Relaxed surfaces of Ta2Mg4O9 (P-3c1)

Miller indices refer to the conventional cell with roughly a = 5.2 Å, c = 14.0 Å. A slab's termination, or an adsorbate's site, needn't be the most stable one. Unless it was free, the lattice is the bulk crystal's, which may come from another functional.

A (10-13) slab (32 Mg, 72 O and 16 Ta atoms), relaxed in r2SCAN:
120
Lattice="5.1557 0 0 2.5778 19.3971 0 0 0 31.4601" pbc="T T F"
O 6.175 18.428 7.478
O 3.491 17.301 8.235
Mg 2.577 19.095 8.419
Ta 5.164 17.898 8.894
O 1.693 0.376 9.147
O 4.164 6.904 9.148
Mg 2.596 15.961 9.236
O 5.904 16.245 9.515
O 1.681 5.804 9.978
Mg 2.59 7.619 10.028
O 6.614 18.969 10.064
O 3.234 2.343 10.61
Ta 5.186 6.489 10.597
Mg 2.629 4.271 10.739
O 6.042 8.365 10.726
O 3.432 15.013 10.662
Ta 2.497 0.616 10.994
O 4.341 17.973 10.966
O 4.44 4.796 11.236
Mg 4.988 2.819 11.503
Mg 5.08 16.118 11.451
O 3.682 7.642 11.665
O 5.989 14.021 11.663
Mg 2.512 18.471 11.719
O 0.805 1.1 11.772
O 4.464 10.495 12.162
Ta 2.489 14.649 12.244
O 1.543 3.796 12.345
O 6.933 16.605 12.327
Mg 5.068 12.451 12.375
O 3.469 0.2 12.648
O 5.89 6.727 12.647
Ta 5.178 8.764 12.562
O 3.235 12.941 12.818
Mg 2.707 10.954 13.102
Mg 5.121 5.017 13.289
Mg 2.575 7.264 13.31
O 1.718 9.242 13.325
O 4.038 15.731 13.262
O 4.248 2.935 13.351
Mg 5.098 1.073 13.758
O 3.277 18.512 13.759
Ta 2.508 3.395 13.946
O 3.262 5.433 13.973
O 6.162 11.931 13.952
O 4.211 8.393 14.226
O 6.976 14.863 14.248
Ta 2.579 16.833 14.307
Mg 5.129 19.139 14.444
O 1.777 1.749 14.471
O 1.052 4.538 14.929
O 3.458 11.083 14.946
Mg 2.603 13.141 14.907
Mg 5.151 15.388 14.913
O 6.028 17.355 14.978
O 1.818 7.322 15.376
Mg 2.604 9.25 15.44
O 4.169 0.731 15.561
Ta 5.196 11.554 15.568
O 4.467 13.569 15.574
O 3.267 3.642 15.886
Ta 2.537 5.657 15.892
O 3.564 16.48 15.899
Mg 5.13 7.961 16.02
O 5.916 9.889 16.084
Mg 2.583 1.823 16.547
O 4.275 6.128 16.514
O 6.681 12.673 16.531
O 4.283 19.253 16.482
Mg 5.13 4.07 16.553
O 5.957 15.462 16.989
Mg 5.183 17.469 17.016
Ta 5.154 0.378 17.153
O 0.758 2.348 17.212
O 3.522 8.818 17.234
O 1.572 5.28 17.508
O 4.471 11.778 17.487
Ta 5.225 13.816 17.514
Mg 2.636 16.138 17.702
O 7.035 18.096 17.701
O 6.015 7.969 18.135
Mg 5.158 9.947 18.15
O 3.485 14.276 18.109
O 3.695 1.48 18.198
Mg 2.612 12.194 18.171
Mg 5.026 6.257 18.359
O 4.499 4.27 18.642
O 1.844 10.484 18.814
O 4.265 17.011 18.812
Ta 2.556 8.447 18.898
O 0.8 0.606 19.133
Mg 2.665 4.76 19.085
O 6.19 13.415 19.115
Ta 5.245 2.562 19.216
O 3.269 6.716 19.298
O 6.929 16.111 19.688
Mg 2.643 18.138 19.742
O 1.745 3.19 19.797
O 4.051 9.569 19.795
Mg 2.653 1.093 20.01
Mg 2.745 14.392 19.957
O 3.293 12.416 20.225
Ta 5.236 16.595 20.466
O 5.97 18.635 20.494
O 1.691 8.846 20.734
Mg 5.105 12.941 20.721
O 4.301 2.198 20.798
O 4.5 14.868 20.85
Ta 2.547 10.722 20.863
Mg 5.144 9.592 21.432
O 3.697 17.639 21.396
O 6.053 11.407 21.482
O 1.83 0.966 21.945
Mg 5.137 1.251 22.225
O 3.569 10.307 22.312
O 6.04 16.835 22.314
Ta 5.147 18.71 22.566
Mg 2.579 17.513 23.041
O 6.821 19.307 23.225
O 4.136 18.18 23.983

A (0001) slab (16 Mg, 36 O and 8 Ta atoms), relaxed in r2SCAN with the first 32 atoms held:
60
Lattice="5.1557 0 0 -2.5778 4.4649 0 0 0 42.5033" pbc="T T F"
Mg 2.578 1.488 14.009
Mg 0 2.977 14.465
O 3.442 0.128 15.425
O 0.968 1.42 15.425
O 3.323 2.917 15.425
Ta 0 0 16.238
Mg 2.578 1.488 16.911
O 1.488 0 17.744
O -0.744 1.288 17.744
O 1.834 3.177 17.744
Mg 0 2.977 18.577
Ta 0 0 19.251
O 0.746 1.548 20.064
O -1.61 3.045 20.064
O 0.865 4.337 20.064
Mg 2.578 1.488 21.024
Mg 0 2.977 21.479
O 1.713 0.128 22.439
O 4.188 1.42 22.439
O 1.832 2.917 22.439
Ta 0 0 23.253
Mg 2.578 1.488 23.926
O 3.668 0 24.759
O 0.744 1.288 24.759
O -1.834 3.177 24.759
Mg 0 2.977 25.592
Ta 0 0 26.265
O -0.746 1.548 27.079
O 1.61 3.045 27.079
O -0.865 4.337 27.079
Mg 2.578 1.488 28.039
Mg 0 2.977 28.494
Mg 0 2.977 8.076
O 1.677 0.123 8.4
O 4.211 1.39 8.4
O 1.846 2.951 8.4
Ta 0 0 9.234
Mg 2.578 1.488 9.744
O 0.748 1.307 10.719
O -1.82 3.163 10.719
O 1.072 4.459 10.719
Mg 0 2.977 11.601
Ta 0 0 12.22
O -0.739 1.543 13.05
O 1.611 3.053 13.05
O -0.872 4.334 13.05
O 3.45 0.131 29.453
O 0.966 1.412 29.453
O 3.317 2.922 29.453
Ta 0 0 30.284
Mg 2.578 1.488 30.902
O 1.506 0.005 31.784
O 4.398 1.302 31.784
O 1.829 3.158 31.784
Mg 0 2.977 32.759
Ta 0 0 33.269
O 0.732 1.514 34.103
O -1.633 3.075 34.103
O 0.901 4.342 34.103
Mg 2.578 1.488 34.428
